Relaxed structures: Fm-3m ZrO2(111) on P-3m1 La2O2Se(0001)

4 cells of ZrO2(111) on 3 of La2O2Se(0001), with [1-10] along [1-100]; the film is strained by −1.8% and −1.8% in the plane and +2.1% along its normal. The learned potential PET-MAD placed the film on the substrate, for up to three pairs of terminations. DFT then relaxed up to 6 Å on each side of the interface, with the rest of the substrate held and the rest of the film rigid, and the same atoms of each slab alone.

The interface (18 La, 74 O, 9 Se and 28 Zr atoms), relaxed in r2SCAN+rVV10:
129
Lattice="0 7.0564 0 -6.111 -3.5282 0 0 0 56" pbc="T T F"
O -2.039 -1.178 7.353
O -4.076 2.351 7.353
O -0.002 2.351 7.353
La -4.077 -2.352 7.897
La -2.04 1.176 7.897
La -0.003 4.704 7.897
Se -4.075 0.003 9.978
Se -0.001 0.003 9.978
Se -2.038 3.531 9.978
La -2.037 -1.176 12.051
La -4.074 2.352 12.051
La 0 2.352 12.051
O -4.074 -2.352 12.681
O -2.037 1.176 12.681
O 0 4.704 12.681
O -2.037 -1.176 14.451
O -4.074 2.352 14.451
O 0 2.352 14.451
La -4.074 -2.352 15.082
La -2.037 1.176 15.082
La 0 4.704 15.082
Se -4.074 0 17.143
Se 0 0 17.143
Se -2.037 3.528 17.143
La -2.037 -1.176 19.204
La -4.074 2.352 19.204
La 0 2.352 19.204
O -4.074 -2.352 19.834
O -2.037 1.176 19.834
O 0 4.704 19.834
O -2.037 -1.176 21.604
O -4.074 2.352 21.604
O 0 2.352 21.604
La -4.075 -2.352 22.236
La -2.038 1.176 22.238
La -0.001 4.705 22.229
Se -4.126 0.015 24.29
Se -6.099 3.473 24.29
Se -1.998 3.568 24.29
La -2.072 -1.108 26.346
La -3.998 2.349 26.338
La -0.041 2.287 26.337
O -2.039 1.176 26.576
O -4.077 -2.35 26.718
O -6.099 1.164 27.282
O -1.193 -0.483 28.91
O -3.869 1.248 28.929
O -1.044 2.717 28.922
Zr -6.102 1.163 29.338
O -4.052 4.681 29.362
Zr -6.102 -2.365 30.008
Zr -3.038 -0.599 30.003
Zr -3.033 2.913 29.999
O -5.181 -0.401 30.573
O -5.229 2.741 30.58
O -1.79 4.67 30.595
O -2.016 1.154 30.82
O -5.953 -2.357 32.077
O -3.111 -0.729 32.074
O -3.123 3.034 32.068
O -6.092 1.156 32.51
Zr -5.084 -0.588 32.908
Zr -2.025 1.158 32.95
Zr -5.093 2.908 32.901
Zr -2.003 4.681 32.894
O -1.059 -0.514 33.639
O -3.95 1.159 33.648
O -1.062 2.83 33.643
O -4.056 4.684 33.747
O -5.078 -0.607 35.149
O -2.022 1.157 35.149
O -5.078 2.921 35.149
O -2.022 4.685 35.149
Zr -4.059 1.157 35.91
Zr -1.004 2.921 35.91
Zr -4.059 4.685 35.91
Zr -1.004 6.449 35.91
O -6.096 -2.371 36.672
O -3.041 -0.607 36.672
O -6.096 1.157 36.672
O -3.041 2.921 36.672
O -4.059 1.157 38.144
O -1.004 2.921 38.144
O -4.059 4.685 38.144
O -1.004 6.45 38.144
Zr -6.096 -2.371 38.906
Zr -3.041 -0.607 38.906
Zr -6.096 1.157 38.906
Zr -3.041 2.921 38.906
O -5.078 -0.607 39.667
O -2.022 1.157 39.667
O -5.078 2.921 39.667
O -2.022 4.685 39.667
O -6.096 -2.371 41.139
O -3.041 -0.607 41.139
O -6.096 1.157 41.139
O -3.041 2.921 41.139
Zr -5.078 -0.607 41.901
Zr -2.022 1.157 41.901
Zr -5.078 2.921 41.901
Zr -2.022 4.685 41.901
O -4.059 1.157 42.662
O -1.004 2.921 42.662
O -4.059 4.685 42.662
O -1.004 6.449 42.662
O -5.078 -0.607 44.131
O -2.022 1.157 44.131
O -5.078 2.921 44.131
O -2.022 4.686 44.131
Zr -4.064 1.157 44.889
Zr -1.008 2.921 44.889
Zr -4.064 4.686 44.889
Zr -1.008 6.45 44.889
O -6.097 -2.371 45.659
O -3.041 -0.607 45.659
O -6.097 1.157 45.659
O -3.041 2.921 45.659
O -4.06 1.156 47.076
O -1.004 2.92 47.076
O -4.06 4.684 47.076
O -1.004 6.448 47.076
Zr -6.1 -2.377 47.844
Zr -3.044 -0.613 47.844
Zr -6.1 1.151 47.844
Zr -3.044 2.915 47.844
O -5.077 -0.607 48.673
O -2.021 1.158 48.673
O -5.077 2.922 48.673
O -2.021 4.686 48.673

The strained slab of Fm-3m ZrO2(111) alone (56 O and 28 Zr atoms), relaxed in r2SCAN+rVV10:
84
Lattice="0 7.0564 0 -6.111 -3.5282 0 0 0 33.6" pbc="T T F"
O -4.056 1.156 7.028
O -1.001 2.921 7.028
O -4.056 4.685 7.028
O -1.001 6.449 7.028
Zr -6.094 -2.372 7.851
Zr -3.038 -0.608 7.851
Zr -6.094 1.156 7.851
Zr -3.038 2.92 7.851
O -5.075 -0.608 8.616
O -2.019 1.156 8.616
O -5.075 2.92 8.616
O -2.019 4.684 8.616
O -6.095 -2.371 10.034
O -3.039 -0.607 10.034
O -6.095 1.157 10.034
O -3.039 2.921 10.034
Zr -5.076 -0.608 10.803
Zr -2.021 1.156 10.803
Zr -5.076 2.921 10.803
Zr -2.021 4.685 10.803
O -4.058 1.157 11.566
O -1.002 2.921 11.566
O -4.058 4.685 11.566
O -1.002 6.449 11.566
O -5.077 -0.606 13.043
O -2.022 1.158 13.043
O -5.077 2.922 13.043
O -2.022 4.686 13.043
Zr -4.059 1.158 13.805
Zr -1.003 2.922 13.805
Zr -4.059 4.686 13.805
Zr -1.003 6.45 13.805
O -6.096 -2.371 14.566
O -3.041 -0.607 14.566
O -6.096 1.157 14.566
O -3.041 2.922 14.566
O -4.059 1.158 16.038
O -1.003 2.922 16.038
O -4.059 4.686 16.038
O -1.003 6.45 16.038
Zr -6.096 -2.371 16.8
Zr -3.04 -0.606 16.8
Zr -6.096 1.158 16.8
Zr -3.04 2.922 16.8
O -5.078 -0.607 17.561
O -2.022 1.157 17.561
O -5.078 2.922 17.561
O -2.022 4.686 17.561
O -6.096 -2.371 19.034
O -3.04 -0.607 19.034
O -6.096 1.158 19.034
O -3.04 2.922 19.034
Zr -5.077 -0.606 19.795
Zr -2.022 1.158 19.795
Zr -5.077 2.922 19.795
Zr -2.022 4.686 19.795
O -4.059 1.158 20.557
O -1.004 2.922 20.557
O -4.059 4.686 20.557
O -1.004 6.45 20.557
O -5.078 -0.606 22.026
O -2.022 1.158 22.026
O -5.078 2.922 22.026
O -2.022 4.686 22.026
Zr -4.063 1.158 22.783
Zr -1.008 2.922 22.783
Zr -4.063 4.686 22.783
Zr -1.008 6.45 22.783
O -6.096 -2.371 23.553
O -3.041 -0.607 23.553
O -6.096 1.158 23.553
O -3.041 2.922 23.553
O -4.059 1.156 24.97
O -1.004 2.92 24.97
O -4.059 4.684 24.97
O -1.004 6.449 24.97
Zr -6.099 -2.377 25.738
Zr -3.044 -0.613 25.738
Zr -6.099 1.151 25.738
Zr -3.044 2.915 25.738
O -5.077 -0.606 26.568
O -2.021 1.158 26.568
O -5.077 2.922 26.568
O -2.021 4.686 26.568
